Relaxed structures: I4/mmm VNi3(001) on P-4m2 AlInAs2(100) [zincblende (110)]

6 cells of VNi3(001) on 3 of AlInAs2(100), with [100] along [011]; the film is strained by +3.4% and −2.8% in the plane and +0.0% along its normal. The learned potential PET-MAD placed the film on the substrate, for up to three pairs of terminations. DFT then relaxed up to 6 Å on each side of the interface, with the rest of the substrate held and the rest of the film rigid, and the same atoms of each slab alone.

The interface (18 Al, 36 As, 18 In, 72 Ni and 24 V atoms), relaxed in r2SCAN+rVV10:
168
Lattice="4.1398 5.8982 0 -8.2796 5.8982 0 0 0 50.4" pbc="T T F"
As -2.072 4.077 6.564
As 2.068 4.076 6.564
As -2.072 9.975 6.564
In -4.142 5.458 7.219
In -0.002 5.458 7.219
In -4.142 11.356 7.219
Al -2.068 2.947 8.746
Al -6.208 8.846 8.746
Al -2.068 8.846 8.746
As 0.001 1.599 8.81
As -4.139 7.498 8.81
As 0.001 7.498 8.81
As -2.066 4.267 10.868
As 2.074 4.267 10.868
In -4.136 5.884 10.906
In 0.004 5.884 10.906
As -2.066 10.165 10.868
In -4.136 11.782 10.906
As 0 1.601 12.951
Al -2.07 2.949 12.951
Al 2.07 2.949 12.951
As -4.14 7.499 12.951
As 0 7.499 12.951
Al -2.07 8.847 12.951
In 0 0 15.021
As -2.07 4.297 15.021
As 2.07 4.297 15.021
In -4.14 5.898 15.021
In 0 5.898 15.021
As -2.07 10.195 15.021
As 0 1.601 17.091
Al -2.07 2.949 17.091
Al 2.07 2.949 17.091
As -4.14 7.499 17.091
As 0 7.499 17.091
Al -2.07 8.847 17.091
In 0 0 19.161
As -2.07 4.297 19.161
As 2.07 4.297 19.161
In -4.14 5.898 19.161
In 0 5.898 19.161
As -2.07 10.195 19.161
As 0 1.601 21.231
Al -2.07 2.949 21.231
Al 2.07 2.949 21.231
As -4.14 7.499 21.231
As 0 7.499 21.231
Al -2.07 8.847 21.231
In 0 0 23.301
As -2.07 4.297 23.301
As 2.07 4.297 23.301
In -4.14 5.898 23.301
In 0 5.898 23.301
As -2.07 10.195 23.301
Al -2.023 2.917 25.326
Al -2.101 8.785 25.318
As 0.03 1.59 25.385
Al 2.073 2.973 25.371
As -4.179 7.465 25.39
As 0.025 7.509 25.386
As -2.02 4.355 27.304
In -4.223 5.738 27.349
As -2.184 10.097 27.345
In -0.012 0.071 27.536
As 2.118 4.262 27.465
In 0.088 5.932 27.478
As 0.27 1.746 29.647
Al -1.801 3.755 29.625
Al -5.488 9.104 29.63
Al -2.641 9.293 29.622
As -4.585 6.181 29.912
As 0.006 7.122 29.857
Ni -2.977 2.671 31.406
Ni -5.744 4.684 31.402
Ni -0.888 5.495 31.368
Ni -3.666 7.708 31.416
V -6.24 7.198 31.494
Ni -0.287 0.682 31.605
V -3.217 5.117 31.627
V 1.563 6.059 31.582
V -1.318 8.108 31.628
V -4.054 10.139 31.57
V -0.482 3.13 31.658
Ni 1.875 3.726 31.691
Ni -1.617 1.716 33.345
Ni -4.352 3.678 33.26
Ni -1.919 4.148 33.334
Ni -7.094 5.665 33.321
Ni -4.699 6.142 33.26
Ni -2.277 6.629 33.273
Ni 0.14 7.108 33.291
Ni -2.644 9.116 33.301
Ni 0.826 2.202 33.4
Ni 0.466 4.69 33.361
Ni 2.901 5.167 33.402
Ni -5.026 8.571 33.358
V -0.21 0.73 35.137
V -2.987 2.7 35.11
Ni -0.565 3.193 35.124
V 1.864 3.679 35.129
V -5.722 4.665 35.096
Ni -3.327 5.157 35.078
V -0.912 5.659 35.118
Ni 1.499 6.15 35.116
Ni -6.055 7.102 35.107
V -3.659 7.606 35.101
Ni -1.252 8.108 35.077
Ni -3.987 10.064 35.115
Ni -1.593 1.714 36.869
Ni 0.822 2.206 36.891
Ni -4.353 3.681 36.869
Ni -1.938 4.172 36.891
Ni 0.477 4.664 36.869
Ni 2.892 5.155 36.891
Ni -7.112 5.647 36.869
Ni -4.697 6.138 36.891
Ni -2.283 6.63 36.869
Ni 0.132 7.121 36.891
Ni -5.043 8.596 36.869
Ni -2.628 9.087 36.891
Ni -0.212 0.732 38.657
Ni -2.972 2.698 38.657
V -0.557 3.189 38.658
Ni 1.858 3.681 38.657
Ni -5.732 4.664 38.657
V -3.317 5.155 38.658
Ni -0.902 5.647 38.657
V 1.513 6.138 38.658
V -6.077 7.121 38.658
Ni -3.662 7.613 38.657
V -1.247 8.104 38.658
V -4.007 10.07 38.658
Ni -1.592 1.714 40.423
Ni 0.823 2.206 40.404
Ni -4.352 3.68 40.423
Ni -1.937 4.172 40.404
Ni 0.478 4.663 40.423
Ni 2.893 5.155 40.404
Ni -7.112 5.646 40.423
Ni -4.697 6.138 40.404
Ni -2.282 6.629 40.423
Ni 0.133 7.121 40.404
Ni -5.042 8.595 40.423
Ni -2.627 9.087 40.404
V -0.211 0.733 42.207
V -2.971 2.699 42.207
Ni -0.557 3.19 42.2
V 1.859 3.682 42.207
V -5.731 4.665 42.207
Ni -3.317 5.156 42.2
V -0.901 5.648 42.207
Ni 1.513 6.139 42.2
Ni -6.077 7.122 42.2
V -3.661 7.614 42.207
Ni -1.247 8.105 42.2
Ni -4.007 10.071 42.2
Ni -1.59 1.714 43.844
Ni -4.35 3.681 43.844
Ni 0.48 4.664 43.844
Ni -7.11 5.647 43.844
Ni -2.28 6.63 43.844
Ni -5.04 8.596 43.844
Ni 0.824 2.207 43.863
Ni -1.936 4.173 43.863
Ni 2.894 5.156 43.863
Ni -4.696 6.139 43.863
Ni 0.134 7.122 43.863
Ni -2.626 9.088 43.863

The strained slab of I4/mmm VNi3(001) alone (72 Ni and 24 V atoms), relaxed in r2SCAN+rVV10:
96
Lattice="4.1398 5.8982 0 -8.2796 5.8982 0 0 0 25.6" pbc="T T F"
V -0.556 3.16 6.63
V -3.314 5.128 6.63
V 1.515 6.111 6.63
V -6.074 7.093 6.63
V -1.245 8.075 6.63
V -4.005 10.042 6.63
Ni -0.211 0.704 6.703
Ni -2.971 2.671 6.704
Ni 1.86 3.653 6.703
Ni -5.73 4.637 6.703
Ni -0.901 5.619 6.704
Ni -3.661 7.586 6.704
Ni -1.591 1.687 8.42
Ni 0.824 2.178 8.38
Ni -4.351 3.653 8.42
Ni -1.936 4.144 8.381
Ni 0.479 4.636 8.42
Ni 2.894 5.127 8.381
Ni -7.111 5.619 8.42
Ni -4.695 6.11 8.381
Ni -2.281 6.602 8.42
Ni 0.134 7.093 8.381
Ni -5.041 8.568 8.421
Ni -2.626 9.06 8.381
V -0.211 0.703 10.207
V -2.971 2.669 10.207
Ni -0.556 3.161 10.185
V 1.859 3.652 10.207
V -5.731 4.635 10.207
Ni -3.316 5.128 10.185
V -0.901 5.618 10.207
Ni 1.514 6.11 10.185
Ni -6.076 7.093 10.185
V -3.661 7.584 10.207
Ni -1.246 8.077 10.185
Ni -4.006 10.043 10.185
Ni -1.591 1.686 11.951
Ni 0.824 2.177 11.972
Ni -4.351 3.652 11.951
Ni -1.936 4.144 11.972
Ni 0.479 4.635 11.951
Ni 2.894 5.127 11.972
Ni -7.111 5.618 11.951
Ni -4.696 6.11 11.972
Ni -2.281 6.601 11.951
Ni 0.134 7.093 11.972
Ni -5.041 8.567 11.951
Ni -2.626 9.059 11.972
Ni -0.211 0.703 13.739
Ni -2.971 2.669 13.739
V -0.556 3.161 13.739
Ni 1.859 3.652 13.739
Ni -5.731 4.635 13.739
V -3.316 5.127 13.739
Ni -0.901 5.618 13.739
V 1.514 6.11 13.739
V -6.075 7.093 13.739
Ni -3.661 7.585 13.739
V -1.246 8.076 13.739
V -4.006 10.042 13.739
Ni -1.591 1.686 15.504
Ni 0.825 2.177 15.485
Ni -4.35 3.652 15.504
Ni -1.935 4.143 15.485
Ni 0.479 4.635 15.504
Ni 2.894 5.126 15.485
Ni -7.11 5.618 15.504
Ni -4.695 6.109 15.485
Ni -2.28 6.601 15.504
Ni 0.135 7.092 15.485
Ni -5.04 8.567 15.504
Ni -2.625 9.059 15.485
V -0.209 0.705 17.288
V -2.969 2.671 17.288
Ni -0.556 3.161 17.281
V 1.861 3.654 17.288
V -5.729 4.637 17.288
Ni -3.315 5.127 17.281
V -0.899 5.62 17.288
Ni 1.514 6.11 17.281
Ni -6.075 7.093 17.281
V -3.659 7.586 17.288
Ni -1.246 8.076 17.281
Ni -4.005 10.042 17.281
Ni -1.588 1.686 18.925
Ni 0.826 2.178 18.945
Ni -4.348 3.652 18.925
Ni -1.934 4.144 18.945
Ni 0.481 4.635 18.925
Ni 2.896 5.127 18.945
Ni -7.108 5.618 18.925
Ni -4.694 6.11 18.945
Ni -2.278 6.601 18.925
Ni 0.136 7.093 18.945
Ni -5.038 8.567 18.925
Ni -2.624 9.059 18.945

The interface (18 Al, 36 As, 18 In, 72 Ni and 24 V atoms), relaxed in r2SCAN+rVV10:
168
Lattice="4.1398 5.8982 0 -8.2796 5.8982 0 0 0 50.4" pbc="T T F"
As -2.072 4.077 6.646
As 2.068 4.076 6.646
As -2.072 9.975 6.646
In -4.142 5.458 7.3
In -0.002 5.458 7.3
In -4.142 11.356 7.3
Al -2.068 2.947 8.827
Al -6.208 8.846 8.827
Al -2.068 8.846 8.827
As 0.001 1.599 8.892
As -4.139 7.498 8.892
As 0.001 7.498 8.892
As -2.066 4.267 10.949
As 2.074 4.267 10.949
As -2.066 10.165 10.949
In -4.136 5.884 10.988
In 0.004 5.884 10.988
In -4.136 11.782 10.988
As 0 1.601 13.033
Al -2.07 2.949 13.033
Al 2.07 2.949 13.033
As -4.14 7.499 13.033
As 0 7.499 13.033
Al -2.07 8.847 13.033
In 0 0 15.103
As -2.07 4.297 15.103
As 2.07 4.297 15.103
In -4.14 5.898 15.103
In 0 5.898 15.103
As -2.07 10.195 15.103
As 0 1.601 17.173
Al -2.07 2.949 17.173
Al 2.07 2.949 17.173
As -4.14 7.499 17.173
As 0 7.499 17.173
Al -2.07 8.847 17.173
In 0 0 19.242
As -2.07 4.297 19.242
As 2.07 4.297 19.242
In -4.14 5.898 19.242
In 0 5.898 19.242
As -2.07 10.195 19.242
As 0 1.601 21.312
Al -2.07 2.949 21.312
Al 2.07 2.949 21.312
As -4.14 7.499 21.312
As 0 7.499 21.312
Al -2.07 8.847 21.312
In 0 0 23.382
As -2.07 4.297 23.382
As 2.07 4.297 23.382
In -4.14 5.898 23.382
In 0 5.898 23.382
As -2.07 10.195 23.382
Al -2.108 2.886 25.401
As -0.059 7.495 25.435
Al -6.181 8.814 25.42
As 0.015 1.599 25.474
As -4.107 7.513 25.479
Al -2.072 8.908 25.459
In -0.13 5.727 27.323
As -2.245 4.205 27.424
As 2.08 4.358 27.41
As -1.943 10.224 27.537
In -8.205 5.893 27.556
In -4.12 6.104 27.722
Al -1.28 9.017 29.638
Al -2.617 3.387 29.72
As -3.773 8.022 29.73
Al 2.046 4.113 29.816
As 0.002 1.274 29.887
As -0.638 6.186 29.881
Ni -2.155 7.24 31.296
Ni 0.337 7.74 31.289
Ni -1.407 2.278 31.392
Ni 0.989 2.735 31.423
Ni -4.209 4.264 31.35
Ni -1.756 4.789 31.402
Ni 0.688 5.234 31.418
Ni 3.093 5.702 31.389
Ni -4.563 6.649 31.425
Ni -4.864 9.107 31.433
Ni -6.925 6.182 31.463
Ni -2.511 9.674 31.508
Ni -2.792 3.27 33.074
Ni 2.03 4.246 33.112
Ni -5.548 5.226 33.132
Ni -0.744 6.279 33.099
Ni -0.062 1.309 33.163
V -0.393 3.773 33.18
V -3.16 5.727 33.163
V 1.68 6.716 33.16
V -5.896 7.673 33.183
Ni -3.468 8.147 33.152
V -1.067 8.704 33.161
V -3.859 10.662 33.207
Ni -1.43 2.297 34.927
Ni 0.991 2.786 34.909
Ni -4.171 4.247 34.923
Ni -1.766 4.751 34.898
Ni 0.638 5.246 34.909
Ni 3.048 5.732 34.916
Ni -6.942 6.221 34.936
Ni -4.521 6.707 34.922
Ni -2.102 7.202 34.936
Ni 0.308 7.697 34.897
Ni -4.872 9.167 34.928
Ni -2.449 9.659 34.911
V -0.041 1.306 36.704
V -2.801 3.272 36.704
Ni -0.386 3.764 36.703
V 2.029 4.255 36.704
V -5.561 5.239 36.704
Ni -3.146 5.73 36.703
V -0.731 6.222 36.704
Ni 1.683 6.713 36.703
Ni -5.906 7.696 36.703
V -3.491 8.188 36.704
Ni -1.076 8.679 36.703
Ni -3.836 10.645 36.703
Ni -1.422 2.289 38.47
Ni 0.993 2.781 38.492
Ni -4.182 4.255 38.47
Ni -1.767 4.747 38.492
Ni 0.648 5.238 38.47
Ni 3.063 5.73 38.492
Ni -6.942 6.221 38.47
Ni -4.527 6.713 38.492
Ni -2.112 7.204 38.47
Ni 0.303 7.696 38.492
Ni -4.872 9.171 38.47
Ni -2.457 9.662 38.492
Ni -0.04 1.309 40.25
Ni -2.8 3.275 40.25
V -0.388 3.765 40.234
Ni 2.03 4.258 40.25
Ni -5.56 5.241 40.25
V -3.147 5.731 40.234
Ni -0.73 6.224 40.25
V 1.682 6.714 40.234
V -5.907 7.697 40.234
Ni -3.49 8.19 40.25
V -1.078 8.68 40.234
V -3.837 10.646 40.234
Ni -1.421 2.29 42.047
Ni 0.995 2.781 42.016
Ni -4.181 4.256 42.047
Ni -1.764 4.747 42.016
Ni 0.649 5.239 42.047
Ni 3.065 5.73 42.016
Ni -6.941 6.222 42.047
Ni -4.524 6.713 42.016
Ni -2.111 7.205 42.047
Ni 0.305 7.696 42.016
Ni -4.871 9.171 42.047
Ni -2.454 9.662 42.016
Ni -0.384 3.766 43.743
Ni -3.144 5.732 43.743
Ni 1.686 6.715 43.743
Ni -5.904 7.698 43.743
Ni -1.074 8.681 43.743
Ni -3.834 10.647 43.743
V -0.038 1.309 43.788
V -2.798 3.275 43.788
V 2.032 4.258 43.788
V -5.558 5.241 43.788
V -0.728 6.224 43.788
V -3.488 8.19 43.788

The strained slab of I4/mmm VNi3(001) alone (72 Ni and 24 V atoms), relaxed in r2SCAN+rVV10:
96
Lattice="4.1398 5.8982 0 -8.2796 5.8982 0 0 0 25.6" pbc="T T F"
Ni -1.424 2.296 6.645
Ni -4.184 4.262 6.645
Ni 0.646 5.245 6.645
Ni -6.944 6.229 6.645
Ni -2.114 7.211 6.645
Ni -4.874 9.177 6.645
Ni 0.99 2.788 6.667
Ni -1.769 4.754 6.667
Ni 3.061 5.736 6.667
Ni -4.529 6.719 6.667
Ni 0.301 7.703 6.667
Ni -2.459 9.669 6.667
Ni -0.045 1.313 8.284
Ni -2.804 3.279 8.284
V -0.39 3.771 8.317
Ni 2.026 4.262 8.284
Ni -5.564 5.245 8.284
V -3.149 5.736 8.317
Ni -0.734 6.228 8.284
V 1.681 6.72 8.317
V -5.909 7.703 8.317
Ni -3.494 8.194 8.284
V -1.08 8.686 8.317
V -3.839 10.652 8.317
Ni -1.425 2.296 10.117
Ni 0.991 2.787 10.085
Ni -4.184 4.262 10.117
Ni -1.77 4.754 10.085
Ni 0.645 5.245 10.117
Ni 3.06 5.737 10.085
Ni -6.944 6.228 10.117
Ni -4.529 6.72 10.085
Ni -2.114 7.211 10.117
Ni 0.301 7.703 10.085
Ni -4.874 9.177 10.117
Ni -2.459 9.669 10.085
V -0.045 1.313 11.86
V -2.804 3.279 11.86
Ni -0.39 3.771 11.86
V 2.025 4.262 11.86
V -5.564 5.245 11.86
Ni -3.15 5.737 11.86
V -0.735 6.228 11.86
Ni 1.68 6.72 11.86
Ni -5.91 7.703 11.86
V -3.494 8.194 11.86
Ni -1.08 8.686 11.86
Ni -3.84 10.652 11.86
Ni -1.425 2.296 13.627
Ni 0.99 2.787 13.648
Ni -4.185 4.262 13.627
Ni -1.77 4.753 13.648
Ni 0.645 5.245 13.627
Ni 3.06 5.736 13.648
Ni -6.945 6.228 13.627
Ni -4.53 6.72 13.648
Ni -2.115 7.211 13.627
Ni 0.3 7.702 13.648
Ni -4.875 9.177 13.627
Ni -2.46 9.669 13.648
Ni -0.043 1.315 15.406
Ni -2.803 3.281 15.406
V -0.391 3.772 15.391
Ni 2.027 4.264 15.406
Ni -5.563 5.247 15.406
V -3.151 5.738 15.391
Ni -0.733 6.231 15.406
V 1.679 6.721 15.391
V -5.911 7.704 15.391
Ni -3.493 8.197 15.406
V -1.081 8.687 15.391
V -3.841 10.653 15.391
Ni -1.424 2.297 17.203
Ni 0.992 2.787 17.173
Ni -4.184 4.263 17.203
Ni -1.768 4.753 17.173
Ni 0.646 5.246 17.203
Ni 3.062 5.737 17.173
Ni -6.944 6.229 17.203
Ni -4.528 6.72 17.173
Ni -2.114 7.212 17.203
Ni 0.302 7.703 17.173
Ni -4.874 9.178 17.203
Ni -2.458 9.669 17.173
V -0.041 1.316 18.944
V -2.801 3.282 18.944
Ni -0.387 3.773 18.9
V 2.029 4.265 18.944
V -5.561 5.248 18.944
Ni -3.147 5.739 18.9
V -0.731 6.231 18.944
Ni 1.683 6.722 18.9
Ni -5.907 7.705 18.9
V -3.491 8.197 18.944
Ni -1.077 8.688 18.9
Ni -3.837 10.654 18.9

The interface (18 Al, 36 As, 18 In, 72 Ni and 24 V atoms), relaxed in r2SCAN+rVV10:
168
Lattice="4.1398 5.8982 0 -8.2796 5.8982 0 0 0 51.2" pbc="T T F"
As -0.004 1.471 6.856
As -4.144 7.369 6.856
As -0.004 7.369 6.856
Al -2.074 2.555 7.599
Al -6.213 8.454 7.599
Al -2.074 8.454 7.599
In 0.002 0.035 9.088
In -4.138 5.933 9.088
In 0.002 5.933 9.088
As -2.07 4.321 9.267
As 2.07 4.321 9.267
As -2.069 10.219 9.267
As 0 1.577 11.253
Al -2.07 2.933 11.309
As -4.14 7.475 11.253
As 0 7.475 11.253
Al -6.21 8.831 11.309
Al -2.07 8.831 11.309
In 0 0 13.352
As -2.07 4.297 13.352
As 2.07 4.297 13.352
In -4.14 5.898 13.352
In 0 5.898 13.352
As -2.07 10.195 13.352
As 0 1.601 15.422
Al -2.07 2.949 15.422
Al 2.07 2.949 15.422
As -4.14 7.499 15.422
As 0 7.499 15.422
Al -2.07 8.847 15.422
In 0 0 17.491
As -2.07 4.297 17.491
As 2.07 4.297 17.491
In -4.14 5.898 17.491
In 0 5.898 17.491
As -2.07 10.195 17.491
As 0 1.601 19.561
Al -2.07 2.949 19.561
Al 2.07 2.949 19.561
As -4.14 7.499 19.561
As 0 7.499 19.561
Al -2.07 8.847 19.561
In 0 0 21.631
As -2.07 4.297 21.631
As 2.07 4.297 21.631
In -4.14 5.898 21.631
In 0 5.898 21.631
As -2.07 10.195 21.631
As 0 1.601 23.701
Al -2.07 2.949 23.701
Al 2.07 2.949 23.701
As -4.14 7.499 23.701
As 0 7.499 23.701
Al -2.07 8.847 23.701
In -4.181 5.822 25.696
In 0.035 5.857 25.715
As -2.056 4.309 25.784
As 2.107 4.303 25.77
In -8.251 5.907 25.763
As -2.104 10.135 25.826
As -4.211 7.404 27.734
As 0.041 7.556 27.689
As 0.011 1.652 27.791
Al -2.038 2.999 27.892
Al 2.092 2.996 27.87
Al -2.133 8.688 27.881
In -4.599 6.053 29.935
In -7.67 6.211 29.926
As 2.373 4.285 30.036
In 0.288 6.483 29.983
As -2.015 3.795 30.298
As -2.382 8.861 30.376
Ni -2.895 2.257 31.935
Ni -0.883 5.235 31.926
V -4.093 9.816 31.947
Ni 1.86 3.232 32.031
Ni -3.606 7.339 31.961
V -0.469 2.768 32.084
Ni -5.659 4.324 32.057
V -3.319 4.821 32.108
V 1.651 5.691 32.115
V -6.069 6.742 32.119
Ni -0.177 0.406 32.245
V -1.146 7.721 32.165
Ni -4.276 3.307 33.809
Ni -1.872 3.806 33.799
Ni 0.526 4.296 33.813
Ni -4.649 5.795 33.823
Ni -2.235 6.26 33.775
Ni 0.207 6.72 33.806
Ni -4.979 8.255 33.812
Ni -2.588 8.733 33.798
Ni -1.566 1.378 33.873
Ni 0.887 1.861 33.888
Ni 2.94 4.776 33.892
Ni -7.051 5.26 33.882
V -0.16 0.371 35.632
V -2.926 2.342 35.631
Ni -0.512 2.84 35.617
V 1.916 3.315 35.639
V -5.669 4.29 35.619
Ni -3.258 4.797 35.596
V -0.852 5.281 35.613
Ni 1.554 5.774 35.625
Ni -6.008 6.755 35.618
V -3.603 7.256 35.613
Ni -1.197 7.733 35.581
Ni -3.941 9.693 35.621
Ni -1.538 1.351 37.376
Ni 0.877 1.842 37.398
Ni -4.298 3.317 37.376
Ni -1.883 3.808 37.398
Ni 0.532 4.3 37.376
Ni 2.947 4.791 37.398
Ni -7.058 5.283 37.376
Ni -4.643 5.774 37.398
Ni -2.228 6.266 37.376
Ni 0.187 6.757 37.398
Ni -4.988 8.232 37.376
Ni -2.573 8.723 37.398
Ni -0.157 0.368 39.164
Ni -2.917 2.334 39.164
V -0.502 2.825 39.165
Ni 1.913 3.317 39.164
Ni -5.677 4.3 39.164
V -3.262 4.791 39.165
Ni -0.847 5.283 39.164
V 1.568 5.774 39.165
V -6.022 6.757 39.165
Ni -3.607 7.249 39.164
V -1.192 7.74 39.165
V -3.952 9.707 39.165
Ni -1.537 1.35 40.929
Ni 0.878 1.842 40.911
Ni -4.297 3.316 40.929
Ni -1.882 3.808 40.911
Ni 0.533 4.299 40.929
Ni 2.948 4.791 40.911
Ni -7.057 5.282 40.929
Ni -4.642 5.774 40.911
Ni -2.227 6.265 40.929
Ni 0.188 6.757 40.911
Ni -4.987 8.232 40.929
Ni -2.572 8.723 40.911
V -0.156 0.369 42.714
V -2.916 2.335 42.714
Ni -0.502 2.826 42.706
V 1.914 3.318 42.714
V -5.676 4.301 42.714
Ni -3.262 4.792 42.706
V -0.846 5.284 42.714
Ni 1.568 5.775 42.706
Ni -6.022 6.758 42.706
V -3.606 7.25 42.714
Ni -1.192 7.741 42.706
Ni -3.952 9.707 42.706
Ni -1.535 1.351 44.351
Ni 0.879 1.843 44.37
Ni -4.295 3.317 44.351
Ni -1.881 3.809 44.37
Ni 0.535 4.3 44.351
Ni 2.949 4.792 44.37
Ni -7.055 5.283 44.351
Ni -4.641 5.775 44.37
Ni -2.225 6.266 44.351
Ni 0.189 6.758 44.37
Ni -4.985 8.232 44.351
Ni -2.571 8.724 44.37
